Relaxed structures from a DFT study of interstitial O near the interface of orthorhombic HfO2(100) on amorphous SiO2

They can include metastable forms and reference structures, such as a clean host or a free molecule. Learned potentials proposed many of the starting structures, and made any amorphous part.

A periodic cell (Hf100O349Si74, charge -2), relaxed in HSE06:
523
Lattice="11.312 11.2991 0 -11.2096 11.2991 0 0 0 25.829" pbc="T T T"
O -1.609 7.971 0.016
O -0.084 10.21 0.037
O -1.567 19.279 0.015
O -0.044 21.522 0.032
O -4.494 12.373 0.114
O 2.884 6.013 0.159
O -6.322 7.634 0.224
O 4.941 7.64 0.226
O 6.766 12.376 0.15
O 2.926 17.309 0.172
O 0.351 6.769 0.325
O -4.022 8.843 0.261
O 7.239 8.852 0.266
O -1.933 13.195 0.261
O 9.326 13.209 0.288
O 0.387 18.07 0.328
O -8.818 10.922 0.376
O 2.456 10.922 0.395
O -6.322 15.464 0.396
O 4.925 15.45 0.411
Hf -8.817 13.134 0.949
Hf 2.448 13.137 0.947
Hf -2.138 15.415 0.939
Hf -2.183 4.12 0.954
Hf 1.101 4.965 0.974
Hf 1.138 16.261 0.96
Hf -7.714 9.305 1.103
Hf 3.551 9.301 1.113
Hf -0.007 8.57 1.203
Hf -4.454 10.692 1.247
Hf 0.04 19.878 1.196
Hf 4.619 5.87 1.304
Hf 6.807 10.688 1.27
Hf -5.332 14.096 1.328
Hf 4.674 17.166 1.301
Hf -3.065 7.381 1.405
Hf -0.79 11.905 1.423
Hf 10.471 11.911 1.435
Hf 5.927 14.095 1.353
Hf -3.017 18.684 1.408
O -2.506 10.705 1.733
O 8.757 10.713 1.748
O -0.394 3.701 1.843
O -6.988 12.915 1.774
O 4.273 12.907 1.782
O -0.35 14.996 1.829
O -4.7 6.188 1.872
O 1.855 8.431 1.899
O -4.657 17.502 1.879
O 1.902 19.732 1.892
O 0.94 1.092 2.442
O 2.006 3.39 2.426
O 5.312 10.05 2.405
O -5.945 10.056 2.39
O 0.992 12.389 2.435
O -3.552 14.628 2.393
O 7.719 14.623 2.413
O 2.058 14.693 2.414
O -2.404 5.593 2.57
O 3.18 5.565 2.645
O -7.115 7.88 2.642
O -1.378 7.906 2.56
O -2.36 16.892 2.564
O -1.325 19.205 2.556
O 4.149 7.873 2.653
O -0.274 10.194 2.667
O -4.75 12.319 2.687
O 6.509 12.315 2.719
O 3.252 16.864 2.652
O -0.221 21.493 2.669
O 0.71 6.125 2.943
O 0.766 17.415 2.933
O -3.783 8.636 2.981
O 7.477 8.649 2.982
O -8.243 10.685 3.002
O 3.019 10.677 3.013
O -5.933 15.326 2.996
O 5.34 15.315 3.01
O -1.497 1.627 3.103
O -1.452 12.925 3.084
Hf 0.252 2.84 3.612
Hf -4.225 5.099 3.644
Hf 2.41 7.3 3.624
Hf -6.61 11.818 3.596
Hf 4.644 11.809 3.606
Hf 0.306 14.136 3.599
Hf -4.183 16.401 3.637
Hf 2.464 18.593 3.613
Hf -2.025 9.659 3.714
Hf 9.239 9.657 3.72
Hf 3.41 4.061 4.01
Hf -1.001 6.284 4.026
Hf -5.627 8.556 3.961
Hf 5.634 8.556 3.975
Hf -9.998 10.832 3.974
Hf 1.259 10.832 3.976
Hf -3.297 13.109 3.998
Hf 7.968 13.107 4.021
Hf 3.468 15.357 4.008
Hf -0.948 17.572 4.013
O -7.734 13.269 4.441
O 3.538 13.268 4.443
O -0.962 4.226 4.515
O -5.462 6.498 4.464
O 5.801 6.501 4.478
O 1.244 8.751 4.502
O -3.207 11.06 4.501
O 8.072 11.058 4.527
O -0.919 15.519 4.497
O 1.301 20.051 4.494
O 0.503 1.281 5.006
O -6.225 10.314 4.999
O 5.045 10.318 5.016
O 0.558 12.582 4.991
O -3.953 14.854 5.025
O 7.322 14.857 5.042
O -1.685 19.369 5.044
O 2.73 5.808 5.109
O -1.736 8.082 5.054
O 2.79 17.099 5.098
O 1.662 3.54 5.204
O -2.828 5.811 5.197
O -7.338 8.043 5.232
O 3.925 8.053 5.248
O -0.585 10.335 5.236
O 1.712 14.836 5.178
O -2.778 17.099 5.194
O -0.534 21.632 5.246
O -5.08 12.596 5.255
O 6.211 12.591 5.297
O 0.165 6.519 5.724
O -4.348 8.79 5.669
O 6.925 8.791 5.674
O -8.806 11.048 5.696
O 2.457 11.046 5.7
O -2.095 13.321 5.718
O 9.179 13.322 5.745
O 4.705 15.544 5.7
O -6.567 15.557 5.699
O 0.227 17.812 5.702
Hf -2.199 4.078 6.286
Hf 4.539 6.325 6.278
Hf 0.061 8.613 6.275
Hf -4.451 10.858 6.258
Hf 6.817 10.85 6.277
Hf -8.936 13.092 6.259
Hf 2.339 13.098 6.258
Hf -2.152 15.362 6.276
Hf 4.601 17.616 6.264
Hf 0.118 19.888 6.261
Hf -3.179 7.414 6.603
Hf -7.644 9.629 6.6
Hf 3.621 9.647 6.62
Hf -0.901 11.927 6.592
Hf 10.36 11.922 6.606
Hf -5.396 14.162 6.631
Hf 1.405 16.404 6.638
Hf -3.129 18.687 6.594
Hf 1.343 5.12 6.658
Hf 5.878 14.164 6.654
O -4.863 6.209 7.092
O 1.902 8.518 7.127
O -2.627 10.766 7.12
O -0.323 15.267 7.132
O -4.826 17.505 7.104
O 1.951 19.811 7.123
O -0.373 3.958 7.158
O 8.636 10.776 7.164
O -7.124 13.039 7.158
O 4.165 13.022 7.157
O 0.869 12.441 7.545
O 0.819 1.13 7.574
O -1.397 7.943 7.642
O -5.886 10.191 7.615
O 5.387 10.193 7.631
O -1.348 19.211 7.625
O 3.127 5.647 7.681
O -3.627 14.718 7.674
O 7.662 14.722 7.691
O 3.187 16.935 7.653
O -2.512 5.672 7.816
O -7.017 7.927 7.826
O 4.243 7.944 7.849
O -0.267 10.194 7.81
O 2.046 14.667 7.847
O -2.482 16.953 7.813
O -0.221 21.464 7.8
O 1.964 3.383 7.905
O -4.753 12.445 7.858
O 6.543 12.449 7.937
O 0.753 6.246 8.338
O -3.763 8.513 8.327
O 7.492 8.519 8.317
O -8.217 10.775 8.336
O -1.489 13.007 8.35
O 0.812 17.516 8.324
O -1.525 1.742 8.4
O 3.054 10.779 8.364
O -5.996 15.235 8.393
O 5.297 15.244 8.389
Hf 0.171 2.871 8.929
Hf -4.34 5.195 8.886
Hf 2.468 7.422 8.879
Hf -2.068 9.749 8.89
Hf 9.191 9.667 8.863
Hf -6.505 11.934 8.909
Hf 4.756 11.943 8.944
Hf 0.245 14.152 8.903
Hf -4.304 16.478 8.893
Hf 2.546 18.66 8.873
Hf -10.047 10.759 9.143
Hf -1.1 6.434 9.188
Hf 1.202 10.822 9.189
Hf -1.032 17.636 9.189
Hf 3.396 4.032 9.329
Hf -5.592 8.638 9.256
Hf 5.671 8.663 9.28
Hf -3.327 13.168 9.277
Hf 7.949 13.205 9.329
Hf 3.461 15.304 9.325
O 1.263 20.006 9.644
O -5.601 6.551 9.654
O 5.663 6.566 9.673
O 1.168 8.747 9.65
O -0.972 4.35 9.813
O -3.245 11.142 9.804
O -0.983 15.585 9.785
O 8.262 11.205 9.931
O -7.731 13.249 9.935
O 3.6 13.277 9.947
O 0.781 12.577 10.044
O 0.603 1.203 10.086
O 2.701 5.828 10.238
O -1.716 8.187 10.238
O -6.194 10.399 10.191
O 5.159 10.432 10.218
O 2.799 17.083 10.219
O -1.654 19.384 10.207
O -0.544 21.59 10.334
O -2.878 5.972 10.375
O -0.645 10.458 10.393
O -3.98 14.966 10.365
O 7.346 15.002 10.368
O -2.847 17.203 10.379
O -7.415 8.135 10.509
O 3.861 8.184 10.521
O -5.133 12.742 10.519
O 1.608 14.857 10.464
O 1.583 3.533 10.599
O 6.233 12.737 10.582
O -4.404 8.839 10.95
O 6.984 8.898 10.932
O -2.135 13.415 10.949
O -0.002 6.581 10.999
O -6.609 15.596 11.025
O 4.7 15.565 11.031
O 0.073 17.764 11.008
O -2.137 2.195 11.114
O -8.995 10.819 11.084
O 2.235 10.816 11.118
Hf 4.424 6.404 11.426
Hf 0.097 8.722 11.432
Hf 4.487 17.646 11.416
Hf 0.166 19.86 11.409
Hf -2.25 4.266 11.463
Hf -9.053 12.845 11.474
Hf -2.228 15.481 11.451
Hf -4.632 10.886 11.554
Hf 6.72 10.906 11.633
Hf 10.009 11.688 11.633
Hf 2.213 12.96 11.552
Hf 1.202 5.274 11.827
Hf -3.07 7.56 11.84
Hf -3.01 18.794 11.82
Hf 1.27 16.391 11.921
Hf -1.387 11.761 11.968
Hf -5.352 14.326 12.041
O -4.899 6.293 12.139
O 6.346 6.339 12.133
Hf 5.978 14.327 12.089
O 1.792 8.259 12.292
Hf -7.926 9.442 12.26
Hf 3.295 9.54 12.319
O 1.841 19.539 12.304
O -2.922 10.694 12.444
O -0.449 3.978 12.497
O 8.455 11.021 12.545
O -0.443 15.178 12.497
O 0.282 1.473 12.587
O 0.488 12.732 12.58
O 2.981 5.802 12.799
O 3.017 17.162 12.779
O -2.493 5.791 12.949
O -1.37 8.122 12.883
O 3.588 12.235 12.895
O -7.742 12.326 12.917
O 2.247 14.63 12.925
O -2.454 17.047 12.944
O -1.345 19.435 12.865
O -0.247 21.573 12.895
O -6.128 10.343 13.022
O -0.306 10.265 12.996
O -5.126 12.531 13.031
O -6.646 7.693 13.14
O 5.21 10.319 13.062
O 6.196 12.525 13.077
O 1.889 3.267 13.246
O -3.733 3.764 13.185
O 4.595 7.698 13.166
O -3.827 15.102 13.155
Si 0.281 2.86 13.389
Si -0.339 13.84 13.443
O 7.281 8.218 13.524
O -1.738 13.08 13.503
Si -5.181 7.149 13.551
Si 6.079 7.194 13.552
O -3.989 8.185 13.559
O -6.676 14.706 13.551
O 4.753 14.703 13.606
Si -6.424 11.804 13.712
Si 4.893 11.791 13.74
O 0.793 5.835 13.761
O 0.836 17.088 13.792
Si -0.95 9.2 14.036
Si -0.887 20.545 13.979
Si -3.436 5.122 14.108
Si -3.426 16.414 14.096
O -8.518 9.827 14.152
O 2.708 9.845 14.216
Si 3.256 14.781 14.206
Si 3.163 3.499 14.347
Si 2.272 6.112 14.295
Si 2.322 17.376 14.296
O -4.789 5.931 14.594
O -4.746 17.274 14.594
O -0.264 2.663 14.85
O 0.378 20.006 14.811
O 0.31 8.669 14.879
O 0.266 14.085 14.896
O 2.893 4.873 15.141
O -2.097 9.555 15.119
O 9.201 9.581 15.1
O 3.002 16.135 15.07
Si 1.959 20.184 15.138
O 2.541 7.409 15.195
Si 1.885 8.896 15.205
O 2.589 18.691 15.177
O -6.43 11.973 15.341
O 2.959 13.626 15.327
O 4.877 11.979 15.367
O -2.533 16.251 15.439
O -2.545 4.989 15.451
O -8.333 13.65 15.458
O -10.832 11.584 15.967
O 0.525 11.623 16.002
Si -0.242 1.75 16.177
Si 0.033 13.148 16.176
Si -7.078 13.118 16.317
Si 4.162 13.152 16.271
O -1.7 18.618 16.404
O -1.754 7.348 16.474
O -1.556 13.033 16.503
O -6.11 14.422 16.504
O 5.094 14.479 16.489
Si -2.073 8.935 16.62
O 9.519 12.855 16.587
Si -1.984 20.207 16.584
Si -1.866 5.761 16.708
O -9.42 9.501 16.661
O 1.796 9.49 16.736
Si -1.805 17.03 16.669
O -0.411 16.28 17.014
O -0.476 5.004 17.06
Si 0.658 21.731 17.115
Si 0.577 10.473 17.151
O 0.541 2.611 17.299
O -3.673 14.339 17.298
O 7.52 14.402 17.276
O -3.503 9.135 17.411
O 7.804 9.123 17.391
O -0.851 9.699 17.382
O 0.748 13.95 17.39
O -0.746 20.927 17.369
Si -5.131 14.84 17.718
Si 6.055 14.904 17.701
O -7.502 12.683 17.829
O 3.713 12.725 17.789
Si -2.417 13.475 17.779
Si 8.694 13.473 17.824
Si -0.22 3.787 18.108
O -2.663 5.559 18.084
Si -0.099 15.117 18.112
O -5.098 16.413 18.13
O 6.113 16.474 18.127
O -2.575 16.852 18.068
O -10.298 11.247 18.475
O 0.848 11.302 18.521
O -2.975 12.179 18.556
O -1.576 3.082 18.68
O 8.029 12.272 18.663
O -1.443 14.395 18.7
Si -4.208 8.907 18.874
Si 7.091 8.891 18.851
Si -3.952 5.811 18.979
O -5.61 14.005 19.017
O 5.578 14.07 18.999
Si -3.861 17.085 18.971
O 5.477 9.043 19.137
O -5.822 9.039 19.168
O 0.661 4.276 19.344
O -3.961 7.379 19.287
O 7.309 7.358 19.256
Si -6.936 13.133 19.296
Si 4.263 13.174 19.262
O 0.742 15.679 19.338
O 1.284 6.845 19.661
O 1.342 18.233 19.698
O 7.807 9.926 19.87
O -3.51 9.961 19.881
O 10.06 11.294 19.941
Si -2.76 11.384 19.936
Si 8.479 11.388 19.93
Si 0.395 22.247 19.933
O 0.567 9.31 20.028
Si 0.329 10.887 19.986
O -6.513 11.816 20.103
O 4.705 11.862 20.074
O 0.57 20.675 20.126
O -1.216 11.163 20.219
O -7.879 13.96 20.344
O 3.314 13.989 20.32
O -3.813 5.066 20.398
Si 1.161 5.392 20.362
O 3.095 8.678 20.359
O -8.189 8.762 20.423
O -3.726 16.369 20.407
Si 1.239 16.767 20.373
Si 1.564 8.182 20.531
Si -6.58 8.787 20.599
Si 4.698 8.78 20.555
Si 1.596 19.555 20.594
O 2.628 5.067 20.911
O 2.712 16.43 20.909
O 1.09 11.7 21.132
O -10.237 11.794 21.112
O -3.297 12.29 21.138
O 5.136 15.612 21.207
O -6.119 15.678 21.175
O -6.092 7.431 21.337
O 5.209 7.449 21.323
O 8.078 12.171 21.259
Si 3.59 3.892 21.4
Si 3.609 15.198 21.391
O 5.059 9.934 21.635
O 0.188 5.496 21.656
O -6.181 9.917 21.694
Si -6.528 11.481 21.689
Si 4.733 11.502 21.653
Si -4.622 15.944 21.676
Si 6.634 15.908 21.675
O 0.258 16.833 21.662
O 1.088 7.907 22.059
O 1.136 19.246 22.117
O 7.314 14.563 22.232
O -7.958 11.733 22.332
O -3.998 14.594 22.275
O 3.339 11.763 22.365
Si -3.986 12.996 22.378
Si 7.31 12.968 22.395
Si -9.525 11.981 22.535
O -5.476 12.389 22.508
O 5.811 12.386 22.464
Si 1.763 11.947 22.557
O -4.773 5.762 22.81
Si 0.465 6.604 22.813
O -4.709 17.096 22.813
Si 0.512 17.924 22.835
Si -5.807 7.01 22.878
Si 5.464 7.042 22.871
O 3.401 3.648 22.996
O 3.387 14.955 22.983
O 1.401 2.157 23.135
O 1.426 13.415 23.143
O 4.085 6.705 23.623
O -10.034 10.902 23.641
O 4.133 17.975 23.641
O -0.892 6.76 23.667
O -5.096 8.207 23.73
O 6.16 8.243 23.729
O 1.271 10.86 23.66
O -3.125 12.696 23.722
O -0.855 18.069 23.67
O 1.627 6.212 23.843
O 8.128 12.699 23.767
O 1.667 17.51 23.862
Si 2.528 2.853 24.116
Si 2.547 14.142 24.11
Si 2.831 6.96 24.651
Si 2.879 18.251 24.661
O -7.894 13.034 24.945
O 3.36 13.043 24.942
O 2.66 8.482 25.155
Si -5.398 8.668 25.232
Si 5.862 8.682 25.238
Si -10.119 11.071 25.23
Si 1.16 11.053 25.242
Si -3.299 13.213 25.223
O 2.712 19.777 25.151
Si -1.104 6.43 25.258
Si 7.955 13.221 25.259
Si -1.067 17.736 25.259
O 1.888 3.578 25.477
O -0.615 4.788 25.514
O 1.913 14.873 25.468
O -0.577 16.092 25.502
O -6.066 10.093 25.612
O 5.194 10.103 25.63
O -3.785 14.711 25.584
O 7.468 14.719 25.61
O 0.581 1.235 25.75
O 0.641 12.519 25.746
O -2.652 5.887 25.799
O -2.612 17.191 25.8
